Relaxed surfaces of SbMg5Pd5 (Pmm2)

Miller indices refer to the conventional cell with roughly a = 4.5 Å, b = 4.4 Å, c = 9.4 Å. A slab's termination, or an adsorbate's site, needn't be the most stable one. Unless it was free, the lattice is the bulk crystal's, which may come from another functional.

A (001) slab (10 Mg, 10 Pd and 2 Sb atoms), relaxed in r2SCAN+rVV10 with the first 11 atoms held:
22
Lattice="4.4395 0 0 0 4.4736 0 0 0 31.738" pbc="T T F"
Pd 2.22 0 11.946
Pd 0 2.237 12.032
Mg 0 0 13.585
Mg 2.22 2.237 13.553
Pd 0 2.237 15.102
Sb 0 0 16.636
Mg 2.22 2.237 16.675
Pd 2.22 0 18.262
Pd 0 2.237 18.346
Mg 0 0 19.901
Mg 2.22 2.237 19.892
Sb 0 0 7.131
Mg 2.22 2.237 7.297
Pd 2.22 0 8.775
Pd 0 2.237 8.841
Mg 0 0 10.4
Mg 2.22 2.237 10.422
Pd 2.22 0 21.435
Pd 0 2.237 21.51
Mg 2.22 2.237 23.049
Mg 0 0 23.058
Pd 0 2.237 24.388

A (001) slab (20 Mg, 20 Pd and 4 Sb atoms), relaxed in r2SCAN+rVV10 with the first 26 atoms held:
44
Lattice="4.4736 0 0 0 8.879 0 0 0 33.2727" pbc="T T F"
Mg 0 0 11.959
Mg 2.237 2.22 11.95
Mg 0 4.439 11.959
Mg 2.237 6.659 11.95
Pd 0 2.22 13.481
Pd 0 6.659 13.481
Pd 2.237 0 13.567
Pd 2.237 4.439 13.567
Mg 0 0 15.12
Mg 2.237 2.22 15.087
Mg 0 4.439 15.12
Mg 2.237 6.659 15.087
Pd 2.237 0 16.636
Pd 2.237 4.439 16.636
Sb 0 0 18.171
Mg 2.237 2.22 18.21
Sb 0 4.439 18.171
Mg 2.237 6.659 18.21
Pd 0 2.22 19.797
Pd 0 6.659 19.797
Pd 2.237 0 19.88
Pd 2.237 4.439 19.88
Mg 0 0 21.435
Mg 2.237 2.22 21.427
Mg 0 4.439 21.435
Mg 2.237 6.659 21.427
Pd 2.237 0 7.401
Sb 0 0 8.647
Sb 0 4.439 8.702
Mg 2.237 2.292 8.763
Mg 2.237 6.587 8.763
Pd 0 2.194 10.296
Pd 0 6.685 10.296
Pd 2.237 0 10.434
Pd 2.237 4.439 10.405
Pd 0 2.21 23.011
Pd 2.237 4.439 23.03
Pd 0 6.669 23.011
Pd 2.237 0 23.065
Mg 0 0 24.486
Mg 2.237 2.231 24.554
Mg 0 4.439 24.613
Mg 2.237 6.648 24.554
Pd 2.237 4.439 25.931

A (100) slab (15 Mg, 15 Pd and 3 Sb atoms), relaxed in r2SCAN+rVV10 with the first 11 atoms held:
33
Lattice="4.4395 0 0 0 9.4764 0 0 0 25.504" pbc="T T F"
Mg 2.22 0.028 11.634
Pd 0 1.602 11.634
Mg 2.22 3.151 11.634
Pd 0 4.671 11.634
Mg 2.22 6.288 11.634
Pd 0 7.834 11.634
Sb 0 0.067 13.87
Mg 0 3.118 13.87
Pd 2.22 4.758 13.87
Mg 0 6.279 13.87
Pd 2.22 7.918 13.87
Mg 2.22 -0.001 7.021
Mg 2.22 3.161 7.017
Mg 2.22 6.319 7.043
Pd 0 1.61 7.228
Pd 0 4.711 7.338
Pd 0 7.859 7.383
Sb 0 0.083 9.412
Mg 0 3.111 9.402
Pd 2.22 4.746 9.358
Pd 2.22 7.924 9.412
Mg 0 6.261 9.45
Mg 2.22 6.315 16.031
Mg 2.22 0.053 16.107
Mg 2.22 3.12 16.063
Pd 0 4.666 16.096
Pd 0 7.863 16.119
Pd 0 1.563 16.207
Pd 2.22 4.787 18.11
Pd 2.22 7.901 18.115
Mg 0 3.136 18.35
Mg 0 6.297 18.416
Sb 0 9.416 18.485

A (113) slab (25 Mg, 25 Pd and 5 Sb atoms), relaxed in r2SCAN+rVV10 with the first 11 atoms held:
55
Lattice="6.3025 0 0 3.0789 13.3855 0 0 0 23.3382" pbc="T T F"
Sb 3.127 8.887 11.622
Mg 6.278 8.914 11.649
Mg 0.024 0.032 11.69
Mg 3.175 0.038 11.696
Pd 4.739 2.228 11.655
Pd 1.588 2.289 11.716
Mg 3.151 4.478 11.675
Mg 6.303 4.501 11.698
Pd 4.715 6.688 11.653
Pd 4.691 11.151 11.655
Pd 7.842 11.21 11.714
Sb 6.279 0.077 7.021
Mg 3.155 0.095 7.195
Mg 3.125 4.472 7.166
Mg 6.313 4.486 7.151
Mg 3.173 8.871 7.151
Mg 6.163 8.917 7.232
Pd 4.562 11.234 7.329
Pd 1.542 2.242 7.358
Pd 4.747 2.287 7.401
Pd 4.715 6.649 7.381
Pd 7.839 6.752 7.449
Pd 1.575 4.448 9.403
Pd 7.835 8.956 9.392
Mg 3.067 11.148 9.41
Sb 6.233 11.121 9.357
Pd 7.831 13.343 9.432
Pd 1.548 0.026 9.484
Mg 3.147 2.239 9.488
Mg 6.307 2.253 9.51
Pd 4.722 4.49 9.466
Mg 3.123 6.722 9.52
Mg 6.294 6.684 9.51
Mg 3.121 6.682 13.775
Sb 6.322 6.679 13.831
Pd 1.63 0.043 13.922
Pd 4.748 0.093 13.94
Mg 3.176 2.313 13.927
Mg 6.337 2.27 13.928
Pd 4.701 8.979 13.932
Pd 7.875 8.959 13.9
Mg 3.122 11.222 13.881
Mg 6.274 11.201 13.879
Pd 1.628 4.448 13.952
Pd 1.655 6.7 15.939
Pd 4.631 6.715 15.89
Pd 4.709 2.237 15.995
Pd 4.702 11.198 15.969
Pd 7.845 11.16 15.982
Mg 6.246 4.51 16.162
Mg 6.288 8.943 16.219
Mg 3.126 8.98 16.221
Mg 6.284 13.337 16.18
Mg 3.099 13.382 16.157
Sb 3.169 4.444 16.303

A (010) slab (15 Mg, 15 Pd and 3 Sb atoms), relaxed in r2SCAN+rVV10 with the first 11 atoms held:
33
Lattice="4.4736 0 0 0 9.4764 0 0 0 25.4187" pbc="T T F"
Pd 0 1.559 11.599
Mg 2.237 3.189 11.599
Pd 0 4.719 11.599
Mg 2.237 6.325 11.599
Mg 2.237 9.448 11.599
Pd 2.237 1.642 13.819
Mg 0 3.197 13.819
Pd 2.237 4.805 13.819
Mg 0 6.358 13.819
Pd 2.237 7.875 13.819
Sb 0 9.409 13.819
Mg 2.237 3.133 6.993
Mg 2.237 0.07 7.149
Mg 2.237 6.206 7.122
Pd 0 4.617 7.322
Pd 0 1.63 7.422
Pd 2.237 7.841 9.291
Pd 2.237 1.672 9.402
Pd 2.237 4.778 9.367
Mg 0 6.34 9.38
Sb 0 9.373 9.42
Mg 0 3.208 9.464
Pd 0 1.549 16.037
Mg 2.237 3.182 16.02
Mg 2.237 6.374 16.047
Mg 2.237 9.44 16.031
Pd 0 4.724 16.064
Pd 2.237 1.591 18.099
Pd 2.237 4.797 18.077
Pd 2.237 7.989 18.196
Mg 0 6.413 18.272
Sb 0 0.062 18.421
Mg 0 3.188 18.372
